Relaxed structures from a DFT study of one impact of a neutral 15 eV Ar atom on bare monoclinic HfO2(-111); incident along the normal, on a line that passes 0.80 Å from O 1.2 Å below the top and 1.59 Å from Hf 1.2 Å below the top

They can include metastable forms, forms that only their symmetry keeps from distorting, and reference structures, such as a clean host or a free molecule. Many lattices were held, and may come from another functional. Learned potentials proposed many of the starting structures, and made any amorphous part.

A slab (48 Hf and 96 O atoms), relaxed in r2SCAN with the first 27 atoms held:
144
Lattice="11.8704 0 0 -4.9449 11.0328 0 0 0 26" pbc="T T F"
O 7.925 3.174 2
O 2.319 6.852 2
O -3.286 10.529 2
O 10.59 0.416 2.448
O 4.985 4.093 2.448
O -0.62 7.771 2.448
O 4.385 0.5 2.553
O -1.22 4.177 2.553
O 5.045 7.855 2.553
O 8.164 0.628 2.949
Hf 9.442 2.306 2.904
O 2.559 4.306 2.949
Hf 3.837 5.984 2.904
O -3.046 7.983 2.949
Hf -1.768 9.662 2.904
O 1.771 1.988 3.136
O 8.036 5.665 3.136
O 2.431 9.343 3.136
Hf 3.791 2.556 3.16
Hf -1.815 6.234 3.16
Hf 4.451 9.911 3.16
Hf 6.25 0.095 3.445
Hf 0.579 0.316 3.425
Hf 0.645 3.773 3.445
Hf 6.844 3.994 3.425
Hf 6.911 7.45 3.445
Hf 1.239 7.671 3.425
O 5.837 2.101 3.945
O 0.232 5.778 3.945
O 6.498 9.456 3.945
O -0.571 2.209 4.158
O 5.694 5.886 4.158
O 0.089 9.564 4.158
O 8.529 3.057 4.503
O 2.924 6.734 4.503
O -2.681 10.412 4.502
O 3.749 2.926 5.125
O -1.856 6.603 5.125
O 4.41 10.281 5.125
O 6.662 0.172 5.504
O 1.056 3.85 5.504
O 7.322 7.528 5.504
O 0.256 0.287 5.736
O 6.521 3.965 5.736
O 0.916 7.642 5.736
Hf 5.506 2.038 6.06
Hf -0.099 5.716 6.06
Hf 6.167 9.393 6.06
O 4.236 0.428 6.207
O -1.369 4.106 6.207
O 4.896 7.784 6.206
Hf -0.252 2.262 6.287
Hf 6.013 5.94 6.287
Hf 0.408 9.617 6.287
Hf 8.557 3.513 6.492
Hf 2.952 7.19 6.492
Hf -2.653 10.868 6.492
O 9.687 1.694 6.628
O 4.082 5.372 6.628
O -1.523 9.049 6.627
Hf 8.416 0.113 6.764
Hf 2.811 3.791 6.764
Hf -2.794 7.468 6.764
O 1.816 1.839 7.069
O 8.082 5.517 7.069
O 2.476 9.195 7.069
O 7.259 1.945 7.282
O 1.654 5.622 7.281
O -3.952 9.3 7.281
O 4.492 2.857 7.628
O -1.113 6.535 7.628
O 5.152 10.212 7.628
O -0.19 2.71 8.321
O 6.075 6.387 8.321
O 0.47 10.065 8.321
O 8.903 3.617 8.686
O 3.298 7.294 8.686
O -2.307 10.972 8.686
O 8.087 0.044 8.901
O 2.482 3.722 8.901
O -3.123 7.399 8.901
Hf 1.486 1.772 9.194
Hf 7.751 5.45 9.195
Hf 2.146 9.127 9.194
O 0.218 0.193 9.35
O 6.484 3.87 9.35
O 0.878 7.548 9.35
Hf 7.611 2.048 9.477
Hf 2.006 5.726 9.477
Hf -3.6 9.403 9.477
O 5.666 1.457 9.749
Hf 4.552 3.304 9.666
O 0.061 5.135 9.749
Hf -1.053 6.981 9.666
O 6.326 8.812 9.749
Hf 5.212 10.659 9.666
Hf -1.209 3.524 9.886
Hf 5.057 7.201 9.886
Hf -0.549 10.879 9.886
O 9.648 1.601 10.21
O 4.043 5.279 10.21
O -1.562 8.957 10.21
O 3.244 1.711 10.433
O -2.361 5.388 10.434
O 3.904 9.066 10.433
O 0.54 2.634 10.826
O 6.806 6.312 10.826
O 1.201 9.99 10.826
O 7.627 2.493 11.469
O 2.022 6.171 11.469
O -3.583 9.848 11.47
O 4.858 3.354 11.79
O -0.748 7.032 11.79
O 5.518 10.71 11.79
O 10.318 3.453 11.995
O 4.713 7.131 11.996
O -0.892 10.809 11.996
Hf 9.31 1.563 12.535
Hf 3.632 1.782 12.49
Hf 3.705 5.241 12.535
Hf -1.974 5.459 12.49
Hf -1.901 8.918 12.535
Hf 4.292 9.137 12.49
Hf 0.485 2.994 12.788
O 2.505 3.571 12.802
Hf 6.75 6.671 12.789
O -3.1 7.249 12.802
Hf 1.145 10.349 12.789
O 3.165 10.926 12.802
O 1.72 1.248 13.008
O 7.986 4.926 13.009
O 2.38 8.603 13.008
Hf 6.7 3.247 13.07
Hf 1.095 6.924 13.069
Hf -4.51 10.602 13.069
O 5.488 1.381 13.405
O -0.118 5.059 13.405
O 6.148 8.737 13.405
O 11.162 1.458 13.528
O 5.557 5.136 13.528
O -0.048 8.814 13.529
O 8.221 2.375 13.969
O 2.616 6.053 13.969
O -2.989 9.731 13.969
